Relaxed structures from a DFT study of Cu on Hf's site in free-standing monolayer 1T-HfS2

They can include metastable forms and reference structures, such as a clean host or a free molecule. Learned potentials proposed many of the starting structures, and made any amorphous part.

A slab (CuHf35S72, net moment 3 μB), relaxed in HSE06:
108
Lattice="21.8967 0 0 -10.9484 18.9631 0 0 0 19" pbc="T T F"
S 1.751 1.013 8.096
S 5.455 1.045 8.059
S 9.119 1.045 8.063
S 12.779 1.045 8.066
S 16.438 1.045 8.065
S 20.122 1.023 8.08
S -0.002 4.214 8.069
S 3.63 4.205 8.061
S 7.295 4.213 8.05
S 10.95 4.211 8.053
S 14.603 4.211 8.056
S 18.263 4.202 8.065
S -1.818 7.371 8.08
S 1.816 7.372 8.078
S 5.463 7.375 8.063
S 9.121 7.376 8.051
S 12.777 7.375 8.053
S 16.432 7.373 8.066
S -3.646 10.537 8.076
S -0.001 10.535 8.084
S 3.643 10.539 8.078
S 7.293 10.544 8.064
S 10.948 10.539 8.051
S 14.602 10.543 8.063
S -5.475 13.703 8.074
S -1.826 13.696 8.082
S 1.824 13.696 8.085
S 5.47 13.704 8.08
S 9.121 13.716 8.062
S 12.77 13.717 8.06
S -7.302 16.858 8.063
S -3.656 16.852 8.074
S 0 16.851 8.077
S 3.654 16.851 8.081
S 7.295 16.856 8.069
S 10.945 16.932 8.089
Cu 0 0 9.5
Hf 3.575 0.001 9.499
Hf 7.272 0.001 9.496
Hf 10.949 0 9.5
Hf 14.625 -0.001 9.504
Hf 18.322 -0.001 9.504
Hf -1.785 3.094 9.504
Hf 1.788 3.096 9.501
Hf 5.452 3.149 9.475
Hf 16.444 3.147 9.484
Hf 9.117 3.157 9.482
Hf 12.78 3.156 9.487
Hf -3.635 6.297 9.503
Hf 0.002 6.296 9.524
Hf 3.637 6.298 9.499
Hf 7.291 6.318 9.482
Hf 10.948 6.321 9.481
Hf 14.605 6.317 9.487
Hf -5.474 9.481 9.499
Hf -1.824 9.473 9.516
Hf 1.826 9.473 9.516
Hf 5.474 9.482 9.5
Hf 9.122 9.49 9.483
Hf 12.773 9.49 9.484
Hf -3.657 12.646 9.512
Hf 0.001 12.642 9.518
Hf 3.657 12.645 9.518
Hf -7.314 12.666 9.497
Hf 7.312 12.665 9.5
Hf 10.946 12.667 9.477
Hf -5.496 15.816 9.516
Hf -1.831 15.807 9.513
Hf 1.831 15.807 9.517
Hf 5.495 15.814 9.525
Hf -9.163 15.869 9.498
Hf 9.159 15.868 9.502
S 0.004 2.031 10.913
S 3.653 2.107 10.933
S 7.294 2.112 10.919
S 10.948 2.113 10.923
S 14.604 2.111 10.926
S 18.25 2.106 10.938
S -1.822 5.248 10.941
S 1.828 5.249 10.939
S 5.478 5.26 10.92
S 9.125 5.267 10.915
S 12.774 5.268 10.918
S 16.423 5.26 10.925
S -3.653 8.42 10.936
S 0.001 8.424 10.948
S 3.656 8.419 10.935
S 7.306 8.424 10.922
S 10.95 8.428 10.916
S 14.594 8.426 10.923
S -5.484 11.59 10.933
S -1.829 11.588 10.946
S 1.827 11.587 10.948
S 5.485 11.587 10.936
S 9.133 11.59 10.921
S 12.767 11.592 10.92
S 10.95 14.748 10.933
S -7.314 14.76 10.935
S -3.654 14.752 10.944
S -0.002 14.752 10.947
S 3.653 14.75 10.95
S 7.317 14.757 10.94
S -9.174 17.94 10.922
S -5.489 17.918 10.936
S -1.831 17.918 10.934
S 1.829 17.918 10.937
S 5.492 17.918 10.941
S 9.196 17.949 10.907

A slab (CuHf35S72, charge -1), relaxed in r2SCAN+rVV10:
108
Lattice="21.7999 0 0 -10.8999 18.8793 0 0 0 19" pbc="T T F"
S 19.836 1.132 7.679
S 16.255 1.061 7.869
S 0.085 4.194 7.946
S 14.473 4.229 7.948
S 18.107 4.273 7.87
S 7.311 16.709 7.946
S 12.675 1.041 8.009
S 10.856 4.201 8.034
S 1.834 7.335 8.042
S -1.807 7.359 8.006
S 12.688 7.376 8.034
S 16.336 7.38 8.01
S 5.466 13.622 8.042
S 3.623 16.763 8.005
S 9.045 1.031 8.095
S 3.63 4.138 8.085
S 7.232 4.173 8.094
S 5.438 7.33 8.069
S 9.061 7.354 8.063
S -3.632 10.515 8.079
S 0.007 10.493 8.061
S 3.638 10.485 8.058
S 7.27 10.504 8.069
S 10.902 10.529 8.093
S 14.528 10.529 8.094
S -1.825 13.639 8.116
S 1.815 13.626 8.061
S 9.131 13.666 8.086
S -0.022 16.767 8.078
S 5.367 0.979 8.216
S -5.446 13.672 8.173
S 12.734 13.741 8.217
S -3.665 16.759 8.173
S 1.736 0.865 8.275
S -7.273 16.783 8.318
S 11.016 16.936 8.273
Hf 18.221 0.063 9.148
Hf 19.956 3.065 9.146
Hf 16.338 3.153 9.308
Hf 14.555 0.001 9.416
Hf 12.708 3.144 9.423
Hf -0.014 6.246 9.441
Hf -3.623 6.273 9.418
Hf 14.531 6.301 9.423
Hf 5.483 15.767 9.439
Hf 10.9 -0.001 9.496
Cu 21.79 0.004 9.495
Hf 1.766 3.057 9.496
Hf 9.067 3.143 9.509
Hf 3.611 6.255 9.501
Hf 7.25 6.285 9.504
Hf 10.892 6.297 9.475
Hf -5.45 9.439 9.495
Hf -1.811 9.424 9.485
Hf 1.819 9.421 9.491
Hf 5.451 9.439 9.498
Hf 9.082 9.457 9.504
Hf 12.712 9.454 9.508
Hf 0.009 12.581 9.517
Hf 3.65 12.592 9.491
Hf 7.29 12.624 9.499
Hf 1.832 15.735 9.483
Hf 9.134 15.821 9.501
Hf 5.416 3.11 9.557
Hf -7.275 12.605 9.576
Hf -3.63 12.577 9.568
Hf 10.914 12.631 9.555
Hf -1.808 15.733 9.568
Hf -3.655 18.877 9.576
Hf -5.439 15.726 9.685
Hf -9.057 15.811 9.851
Hf -7.321 18.813 9.85
S -0.118 1.944 10.731
S 18.173 2.094 10.677
S 9.156 18.011 10.73
S 14.565 2.118 10.819
S -1.835 5.139 10.778
S 16.346 5.206 10.819
S 5.531 17.898 10.778
S 10.923 2.11 10.913
S 1.768 5.212 10.912
S 12.726 5.238 10.876
S 9.086 5.251 10.932
S -3.629 8.35 10.898
S -0.003 8.35 10.902
S 3.63 8.375 10.928
S 7.263 8.393 10.937
S 10.895 8.384 10.932
S 14.534 8.363 10.913
S 1.838 11.525 10.931
S 5.461 11.548 10.928
S 3.668 14.706 10.901
S 7.269 14.74 10.913
S 1.855 17.847 10.896
S 7.279 2.113 10.988
S 5.436 5.255 10.955
S -5.436 11.497 10.982
S -1.788 11.502 10.958
S 9.067 11.542 10.954
S 12.709 11.517 10.988
S -3.571 14.648 11.044
S 0.044 14.677 10.957
S -1.775 17.837 10.982
S 3.593 2.168 11.051
S -7.205 14.604 11.124
S 10.817 14.682 11.052
S -5.352 17.815 11.125
S -8.928 17.74 11.321

A slab (CuHf35S72, charge -1, net moment 2 μB), relaxed in r2SCAN+rVV10:
108
Lattice="21.7999 0 0 -10.8999 18.8793 0 0 0 19" pbc="T T F"
S 7.264 4.194 8.047
S 10.9 4.192 8.048
S 14.537 4.194 8.047
S 9.081 7.344 8.049
S 12.719 7.344 8.049
S 10.9 10.493 8.049
S 1.754 1.012 8.085
S 5.434 1.038 8.057
S 9.079 1.039 8.061
S 12.721 1.039 8.061
S 16.366 1.038 8.057
S 20.045 1.013 8.084
S 0 4.198 8.063
S 3.617 4.187 8.056
S 18.183 4.187 8.056
S -1.809 7.34 8.075
S 1.809 7.341 8.075
S 5.44 7.343 8.06
S 16.36 7.343 8.061
S -3.627 10.492 8.075
S 0 10.489 8.081
S 3.628 10.492 8.075
S 7.261 10.498 8.061
S 14.539 10.498 8.061
S -5.448 13.643 8.077
S -1.817 13.635 8.082
S 1.817 13.635 8.082
S 5.448 13.643 8.077
S 9.083 13.654 8.058
S 12.717 13.655 8.058
S -7.264 16.78 8.065
S -3.639 16.775 8.076
S 0 16.775 8.075
S 3.639 16.775 8.077
S 7.265 16.78 8.065
S 10.9 16.854 8.086
Cu 0 0 9.5
Hf 3.554 0 9.5
Hf 7.237 0 9.5
Hf 10.9 0 9.5
Hf 14.563 0 9.501
Hf 18.244 0.001 9.5
Hf -1.777 3.078 9.499
Hf 1.778 3.08 9.499
Hf 5.426 3.132 9.474
Hf 9.075 3.142 9.482
Hf 12.724 3.141 9.483
Hf 16.373 3.134 9.474
Hf -3.618 6.267 9.499
Hf 0 6.266 9.523
Hf 3.619 6.268 9.499
Hf 7.258 6.289 9.482
Hf 10.9 6.293 9.48
Hf 14.541 6.29 9.483
Hf -5.45 9.44 9.5
Hf -1.818 9.431 9.517
Hf 1.817 9.43 9.517
Hf 5.45 9.44 9.5
Hf 9.083 9.449 9.483
Hf 12.717 9.45 9.483
Hf -7.281 12.612 9.501
Hf -3.642 12.591 9.518
Hf 0 12.586 9.52
Hf 3.642 12.59 9.518
Hf 7.282 12.612 9.501
Hf 10.9 12.614 9.477
Hf -5.475 15.747 9.525
Hf -1.825 15.738 9.518
Hf 1.824 15.738 9.518
Hf 5.472 15.746 9.525
Hf -9.124 15.8 9.501
Hf 9.121 15.801 9.502
S 0 2.027 10.914
S 3.636 2.099 10.935
S 7.261 2.104 10.923
S 10.9 2.105 10.925
S 14.539 2.104 10.924
S 18.165 2.099 10.935
S -1.818 5.226 10.941
S 1.818 5.226 10.942
S 5.452 5.237 10.923
S 9.083 5.244 10.918
S 12.717 5.244 10.918
S 16.347 5.236 10.924
S -3.639 8.382 10.939
S 3.639 8.382 10.938
S 7.273 8.387 10.925
S 10.9 8.391 10.919
S 14.528 8.387 10.926
S -5.46 11.537 10.939
S 5.46 11.537 10.939
S 9.091 11.539 10.925
S 12.709 11.539 10.925
S -7.283 14.693 10.944
S 7.284 14.693 10.944
S 10.9 14.681 10.937
S -5.466 17.841 10.943
S -1.822 17.84 10.939
S 1.821 17.84 10.939
S 5.466 17.841 10.943
S -9.146 17.867 10.915
S 9.145 17.867 10.915
S 0 8.387 10.951
S -1.819 11.535 10.951
S 1.819 11.535 10.951
S -3.636 14.686 10.953
S 0 14.687 10.952
S 3.637 14.686 10.953

A slab (CuHf35S72, charge -1), relaxed in HSE06:
108
Lattice="21.8967 0 0 -10.9484 18.9631 0 0 0 19" pbc="T T F"
S 19.874 1.167 7.653
S 16.308 1.076 7.879
S 0.083 4.209 7.949
S 18.171 4.301 7.879
S 7.344 16.786 7.949
S 12.731 1.051 8.025
S 14.531 4.252 7.968
S -1.818 7.39 8.013
S 1.842 7.363 8.045
S 16.404 7.412 8.026
S 5.492 13.686 8.045
S 3.639 16.843 8.013
S 9.089 1.041 8.102
S 3.644 4.153 8.093
S 7.264 4.192 8.104
S 10.904 4.223 8.051
S 5.462 7.362 8.076
S 9.101 7.388 8.076
S 12.743 7.408 8.051
S 0.008 10.537 8.062
S 3.657 10.531 8.061
S -3.649 10.556 8.082
S 7.304 10.552 8.076
S 10.949 10.577 8.104
S 14.591 10.571 8.102
S -1.829 13.698 8.113
S 1.827 13.688 8.062
S 9.174 13.731 8.093
S -0.018 16.845 8.081
S 5.389 0.982 8.23
S -5.47 13.729 8.172
S 12.793 13.806 8.23
S -3.676 16.835 8.171
S 1.747 0.859 8.286
S -7.304 16.859 8.327
S 11.076 17.021 8.286
Hf 18.294 0.073 9.137
Hf 20.032 3.082 9.137
Hf 16.405 3.171 9.324
Hf 14.616 0.003 9.429
Hf 12.76 3.161 9.44
Hf -0.015 6.272 9.44
Hf 14.591 6.332 9.441
Hf 18.254 6.303 9.429
Hf 5.508 15.84 9.439
Hf 10.948 0 9.501
Cu 21.891 0.004 9.493
Hf 1.768 3.061 9.499
Hf 9.106 3.158 9.517
Hf 3.625 6.279 9.501
Hf 7.279 6.314 9.511
Hf 10.936 6.328 9.489
Hf -5.474 9.482 9.501
Hf -1.818 9.465 9.485
Hf 1.828 9.461 9.489
Hf 5.474 9.482 9.5
Hf 9.12 9.502 9.511
Hf 12.766 9.498 9.517
Hf 0.012 12.635 9.512
Hf 3.669 12.649 9.49
Hf 7.323 12.684 9.5
Hf 1.842 15.805 9.484
Hf 9.18 15.902 9.5
Hf 5.439 3.122 9.562
Hf -3.643 12.632 9.562
Hf -7.305 12.66 9.574
Hf 10.963 12.691 9.561
Hf -1.813 15.802 9.562
Hf -3.668 18.96 9.573
Hf -5.457 15.794 9.679
Hf -9.084 15.881 9.866
Hf -7.346 18.889 9.866
S -0.128 1.941 10.716
S 18.253 2.103 10.676
S 9.202 18.104 10.714
S 14.624 2.128 10.831
S -1.843 5.158 10.772
S 16.418 5.234 10.832
S 5.559 17.98 10.772
S 10.967 2.118 10.921
S 1.774 5.231 10.908
S 9.121 5.276 10.939
S 12.777 5.265 10.889
S -3.643 8.393 10.9
S 0 8.386 10.897
S 3.644 8.412 10.925
S 7.291 8.432 10.939
S 10.94 8.426 10.939
S 14.597 8.407 10.921
S 1.847 11.575 10.924
S 5.486 11.601 10.924
S 3.686 14.771 10.897
S 7.305 14.811 10.907
S 1.858 17.921 10.9
S 7.309 2.12 10.989
S 5.456 5.278 10.956
S -5.455 11.551 10.977
S -1.794 11.555 10.95
S 9.106 11.599 10.955
S 12.766 11.573 10.988
S -3.583 14.711 11.034
S 0.045 14.739 10.95
S -1.783 17.912 10.977
S 3.604 2.178 11.052
S -7.223 14.663 11.124
S 10.864 14.753 11.052
S -5.361 17.887 11.125
S -8.93 17.798 11.347

A slab (CuHf35S72, charge -1, net moment 2 μB), relaxed in HSE06:
108
Lattice="21.8967 0 0 -10.9484 18.9631 0 0 0 19" pbc="T T F"
S 7.294 4.212 8.048
S 10.948 4.21 8.043
S 14.601 4.212 8.042
S 9.119 7.376 8.045
S 12.776 7.377 8.043
S 10.948 10.538 8.043
S 1.761 1.02 8.086
S 5.46 1.044 8.059
S 9.118 1.042 8.061
S 12.776 1.042 8.058
S 16.439 1.042 8.053
S 20.132 1.019 8.081
S 0.003 4.22 8.069
S 3.632 4.208 8.065
S 18.265 4.207 8.054
S -1.813 7.376 8.084
S 1.816 7.374 8.088
S 5.461 7.377 8.068
S 16.434 7.379 8.061
S -3.641 10.54 8.086
S 0 10.536 8.095
S 3.642 10.539 8.087
S 7.289 10.542 8.062
S 14.607 10.546 8.064
S -5.469 13.704 8.087
S -1.825 13.696 8.095
S 1.824 13.695 8.095
S 5.467 13.705 8.085
S 9.121 13.714 8.055
S 12.778 13.715 8.06
S -3.655 16.847 8.086
S 0 16.845 8.084
S 3.654 16.844 8.083
S -7.294 16.852 8.069
S 7.294 16.852 8.068
S 10.95 16.926 8.083
Cu 0 -0.002 9.492
Hf 3.57 0 9.494
Hf 7.269 0 9.5
Hf 10.949 0 9.498
Hf 14.628 0 9.492
Hf 18.327 0 9.495
Hf -1.784 3.091 9.494
Hf 1.784 3.092 9.504
Hf 5.45 3.147 9.475
Hf 16.446 3.148 9.464
Hf 9.116 3.155 9.476
Hf 12.781 3.155 9.474
Hf -3.634 6.295 9.494
Hf 0 6.294 9.533
Hf 3.635 6.295 9.507
Hf 7.29 6.317 9.479
Hf 10.949 6.321 9.471
Hf 14.606 6.318 9.474
Hf -5.474 9.482 9.503
Hf -1.826 9.473 9.526
Hf 1.825 9.472 9.526
Hf 5.474 9.482 9.506
Hf 9.123 9.49 9.475
Hf 12.774 9.491 9.475
Hf -3.658 12.646 9.527
Hf 0 12.642 9.529
Hf 3.658 12.646 9.527
Hf -7.313 12.668 9.504
Hf 7.314 12.668 9.495
Hf 10.948 12.669 9.467
Hf -5.498 15.817 9.534
Hf -1.833 15.808 9.527
Hf 1.832 15.808 9.527
Hf 5.497 15.816 9.534
Hf -9.164 15.871 9.499
Hf 9.162 15.872 9.496
S -0.003 2.036 10.909
S 3.652 2.106 10.932
S 7.295 2.115 10.918
S 10.949 2.116 10.915
S 14.604 2.114 10.911
S 18.244 2.109 10.925
S -1.83 5.247 10.937
S 1.826 5.248 10.945
S 5.48 5.259 10.922
S 9.126 5.267 10.908
S 12.773 5.268 10.905
S 16.418 5.258 10.912
S -3.657 8.416 10.938
S 3.656 8.419 10.943
S 7.309 8.424 10.92
S 10.948 8.427 10.906
S 14.589 8.422 10.917
S -5.486 11.587 10.941
S 5.489 11.589 10.939
S 9.133 11.59 10.913
S 12.762 11.588 10.916
S 10.948 14.745 10.928
S -7.318 14.757 10.943
S 7.319 14.755 10.938
S -9.186 17.946 10.908
S -5.492 17.924 10.94
S -1.829 17.923 10.938
S 1.83 17.924 10.935
S 5.489 17.925 10.937
S 9.185 17.944 10.907
S 0 8.424 10.957
S -1.828 11.587 10.957
S 1.828 11.587 10.958
S -3.653 14.751 10.958
S 0 14.753 10.958
S 3.653 14.752 10.958

A slab (CuHf35S72, charge -1), relaxed in HSE06:
108
Lattice="21.8967 0 0 -10.9484 18.9631 0 0 0 19" pbc="T T F"
S 10.95 16.631 7.647
S 9.086 13.586 7.868
S 12.811 13.587 7.869
S -7.26 16.933 7.946
S 7.26 16.933 7.944
S 7.274 10.498 8.02
S 10.948 10.456 7.961
S 14.622 10.498 8.02
S -5.457 13.694 8.007
S 5.456 13.694 8.007
S -3.65 16.878 8.042
S 3.649 16.878 8.042
S 5.417 1.081 8.095
S 9.106 1.05 8.077
S 12.79 1.051 8.076
S 16.478 1.081 8.093
S 7.261 4.193 8.107
S 10.948 4.187 8.078
S 14.634 4.194 8.107
S 5.445 7.349 8.104
S 9.109 7.328 8.05
S 12.788 7.328 8.051
S 16.451 7.349 8.104
S -3.63 10.523 8.08
S 0 10.528 8.114
S 3.629 10.523 8.08
S -1.819 13.702 8.059
S 1.818 13.702 8.059
S 0 16.866 8.059
S 3.543 4.176 8.236
S 18.352 4.177 8.234
S -1.793 7.361 8.176
S 1.792 7.361 8.177
S 1.616 1.085 8.289
S 20.281 1.085 8.288
S 0 4.209 8.332
Hf 9.21 15.806 9.128
Hf 12.686 15.806 9.131
Hf 10.948 12.622 9.312
Hf 9.118 9.47 9.435
Hf 12.778 9.47 9.435
Hf 7.311 12.656 9.42
Hf 14.585 12.656 9.42
Hf -5.524 15.814 9.435
Hf 5.524 15.814 9.434
Cu 0 -0.002 9.499
Hf 3.534 0 9.501
Hf 7.25 0 9.5
Hf 10.948 0 9.5
Hf 14.646 0 9.499
Hf 18.362 0 9.498
Hf 9.107 3.147 9.513
Hf 12.789 3.147 9.513
Hf 7.288 6.307 9.519
Hf 10.948 6.307 9.489
Hf 14.608 6.307 9.52
Hf -5.474 9.482 9.499
Hf 5.474 9.482 9.499
Hf -3.661 12.656 9.48
Hf 0 12.656 9.51
Hf 3.66 12.656 9.48
Hf -1.841 15.816 9.486
Hf 1.841 15.816 9.486
Hf 5.424 3.149 9.565
Hf 16.472 3.149 9.564
Hf -3.637 6.307 9.578
Hf 3.637 6.307 9.579
Hf -1.831 9.493 9.564
Hf 1.83 9.493 9.564
Hf -0.001 6.342 9.686
Hf -1.738 3.157 9.868
Hf 1.738 3.157 9.87
S 10.947 14.754 10.667
S -9.332 17.877 10.712
S 9.331 17.877 10.71
S 9.156 11.603 10.822
S 12.74 11.603 10.822
S -7.404 14.786 10.765
S 7.404 14.787 10.763
S 10.948 2.097 10.941
S 9.13 5.261 10.941
S 12.767 5.262 10.941
S 7.319 8.44 10.919
S 10.948 8.435 10.886
S 14.577 8.44 10.919
S -5.503 11.614 10.895
S -1.84 11.635 10.949
S 1.839 11.635 10.949
S 5.503 11.614 10.895
S -3.687 14.769 10.892
S 0 14.776 10.921
S 3.687 14.77 10.892
S -5.53 17.882 10.906
S -1.842 17.912 10.923
S 1.842 17.912 10.923
S 5.531 17.882 10.904
S 7.299 2.085 10.958
S 14.598 2.085 10.957
S 5.492 5.269 10.992
S 16.405 5.269 10.992
S -3.674 8.465 10.979
S 0 8.507 11.038
S 3.673 8.465 10.979
S 3.688 2.03 11.055
S 18.208 2.03 11.052
S -1.863 5.377 11.13
S 1.862 5.377 11.13
S -0.002 2.334 11.353

A slab (CuHf35S72, charge -2, net moment 1 μB), relaxed in r2SCAN+rVV10:
108
Lattice="21.7999 0 0 -10.8999 18.8793 0 0 0 19" pbc="T T F"
S 19.852 1.124 7.817
S 16.292 1.054 7.942
S 18.133 4.243 7.942
S 12.692 1.043 8.009
S 0.042 4.193 7.99
S 7.243 4.184 8.048
S 10.873 4.2 8.015
S 14.496 4.217 7.97
S 1.82 7.336 8.045
S 5.435 7.338 8.048
S -1.803 7.35 8.02
S 9.066 7.352 8.032
S 12.699 7.363 8.015
S 16.343 7.366 8.009
S 7.263 10.504 8.048
S 10.898 10.515 8.048
S 5.457 13.636 8.045
S 7.289 16.747 7.991
S 3.633 16.766 8.021
S 5.408 1.005 8.124
S 9.066 1.037 8.053
S 3.618 4.162 8.063
S -3.625 10.502 8.052
S 0.008 10.488 8.053
S 3.633 10.489 8.05
S 14.535 10.51 8.053
S -1.814 13.634 8.076
S 1.821 13.628 8.053
S -5.439 13.655 8.103
S 9.104 13.665 8.063
S 12.733 13.693 8.124
S -3.645 16.762 8.103
S -0.007 16.768 8.052
S 1.782 0.935 8.167
S -7.257 16.776 8.179
S 10.981 16.869 8.167
Hf 18.257 0.037 9.315
Hf 19.997 3.049 9.314
Hf 14.567 0.003 9.434
Cu 21.698 0.059 9.417
Hf 12.715 3.143 9.426
Hf 16.359 3.142 9.361
Hf 14.536 6.297 9.426
Hf 18.181 6.263 9.434
Hf 10.9 0 9.473
Hf 1.743 3.015 9.494
Hf 5.408 3.111 9.492
Hf 9.066 3.14 9.47
Hf -0.007 6.241 9.476
Hf 3.605 6.243 9.487
Hf 7.246 6.285 9.47
Hf 10.892 6.298 9.451
Hf -5.45 9.44 9.473
Hf -1.814 9.421 9.481
Hf 1.821 9.419 9.491
Hf 5.45 9.439 9.483
Hf 9.08 9.461 9.47
Hf 12.714 9.459 9.47
Hf -7.281 12.618 9.515
Hf -3.636 12.583 9.521
Hf 0.008 12.582 9.499
Hf 3.653 12.593 9.491
Hf 7.296 12.636 9.487
Hf 10.909 12.64 9.492
Hf -1.815 15.737 9.521
Hf 1.834 15.74 9.481
Hf 5.491 15.764 9.476
Hf 9.159 15.863 9.496
Hf -3.667 18.876 9.515
Hf -5.458 15.738 9.597
Hf -9.09 15.835 9.682
Hf -7.358 18.833 9.682
S -0.09 2.029 10.832
S 14.542 2.117 10.848
S 18.15 2.107 10.797
S -1.839 5.199 10.845
S 16.337 5.227 10.848
S 5.477 17.873 10.845
S 9.097 17.943 10.833
S 7.274 2.11 10.936
S 10.909 2.11 10.895
S 1.794 5.223 10.915
S 5.448 5.244 10.923
S 9.084 5.249 10.901
S 12.716 5.245 10.871
S -3.637 8.371 10.896
S -0.002 8.371 10.912
S 3.636 8.379 10.918
S 7.269 8.389 10.912
S 10.896 8.388 10.901
S 14.528 8.377 10.895
S -5.441 11.511 10.938
S -1.8 11.517 10.934
S 1.83 11.53 10.926
S 5.461 11.54 10.919
S 9.082 11.539 10.923
S 12.709 11.525 10.936
S 0.026 14.68 10.934
S 3.65 14.696 10.912
S 7.274 14.714 10.916
S -1.789 17.836 10.938
S 1.832 17.843 10.896
S 3.618 2.135 10.991
S -7.219 14.624 11.023
S -3.59 14.659 10.98
S 10.86 14.678 10.992
S -5.374 17.819 11.023
S -8.914 17.733 11.183

A slab (CuHf35S72, charge -2, net moment 1 μB), relaxed in r2SCAN+rVV10:
108
Lattice="21.7999 0 0 -10.8999 18.8793 0 0 0 19" pbc="T T F"
S 10.9 16.608 7.824
S 9.074 7.317 8.048
S 12.727 7.317 8.048
S 10.901 10.442 8.002
S 7.248 10.469 8.045
S 14.553 10.468 8.045
S 9.056 13.572 7.967
S 12.744 13.572 7.966
S -7.243 16.814 8.004
S 7.244 16.815 8.006
S 9.075 1.038 8.071
S 12.727 1.039 8.072
S 5.419 1.055 8.077
S 16.383 1.054 8.08
S 3.581 4.189 8.145
S 7.248 4.185 8.074
S 10.901 4.178 8.06
S 14.554 4.185 8.076
S 18.22 4.189 8.148
S -1.794 7.343 8.14
S 1.795 7.343 8.139
S 5.431 7.334 8.088
S 16.37 7.334 8.089
S -3.617 10.487 8.091
S 0 10.489 8.116
S 3.618 10.487 8.09
S -5.434 13.637 8.052
S -1.812 13.638 8.088
S 1.813 13.638 8.088
S 5.435 13.638 8.053
S -3.634 16.783 8.068
S 0.001 16.778 8.079
S 3.635 16.784 8.07
S 1.709 1.086 8.167
S 20.091 1.085 8.169
S 0 4.211 8.197
Hf 9.165 15.793 9.321
Hf 12.634 15.791 9.319
Hf 10.9 12.596 9.389
Cu -0.001 0.027 9.522
Hf 3.484 -0.001 9.502
Hf 7.21 -0.001 9.505
Hf 10.901 -0.001 9.508
Hf 14.591 0 9.507
Hf 18.317 0.001 9.506
Hf 5.401 3.126 9.513
Hf 9.067 3.133 9.495
Hf 12.733 3.133 9.497
Hf 16.399 3.128 9.515
Hf 7.252 6.281 9.503
Hf 10.9 6.284 9.483
Hf 14.548 6.282 9.504
Hf -5.45 9.44 9.511
Hf 5.451 9.44 9.511
Hf 9.079 9.44 9.46
Hf 12.721 9.441 9.461
Hf -3.648 12.597 9.517
Hf 0.001 12.595 9.537
Hf 3.649 12.598 9.517
Hf 7.287 12.614 9.469
Hf 14.514 12.614 9.469
Hf -1.832 15.746 9.52
Hf 1.833 15.746 9.521
Hf -5.499 15.752 9.499
Hf 5.5 15.752 9.501
Hf -3.613 6.266 9.553
Hf 0.001 6.282 9.628
Hf 3.615 6.265 9.551
Hf -1.82 9.439 9.561
Hf 1.822 9.439 9.561
Hf -1.736 3.087 9.687
Hf 1.737 3.086 9.685
S 10.901 14.669 10.814
S -9.192 17.797 10.837
S 9.193 17.796 10.839
S 7.265 2.094 10.944
S 10.9 2.1 10.938
S 14.536 2.094 10.946
S 9.088 5.239 10.931
S 12.712 5.239 10.932
S 7.283 8.391 10.931
S 10.9 8.389 10.905
S 14.518 8.391 10.931
S -5.469 11.546 10.933
S 5.47 11.545 10.933
S 9.107 11.536 10.881
S 12.694 11.537 10.881
S -7.322 14.694 10.867
S -3.654 14.696 10.942
S 3.655 14.696 10.943
S 7.323 14.694 10.869
S -5.483 17.826 10.931
S -1.827 17.841 10.943
S 1.827 17.841 10.944
S 5.484 17.825 10.934
S 3.656 2.062 11.003
S 18.146 2.062 11.006
S 5.466 5.238 10.965
S 16.335 5.239 10.967
S 1.843 5.301 11.049
S -3.652 8.41 10.977
S 0.001 8.435 11.018
S 3.653 8.409 10.976
S -1.826 11.562 10.972
S 1.827 11.562 10.972
S 0 14.702 10.958
S -1.841 5.301 11.05
S 0.001 2.252 11.176
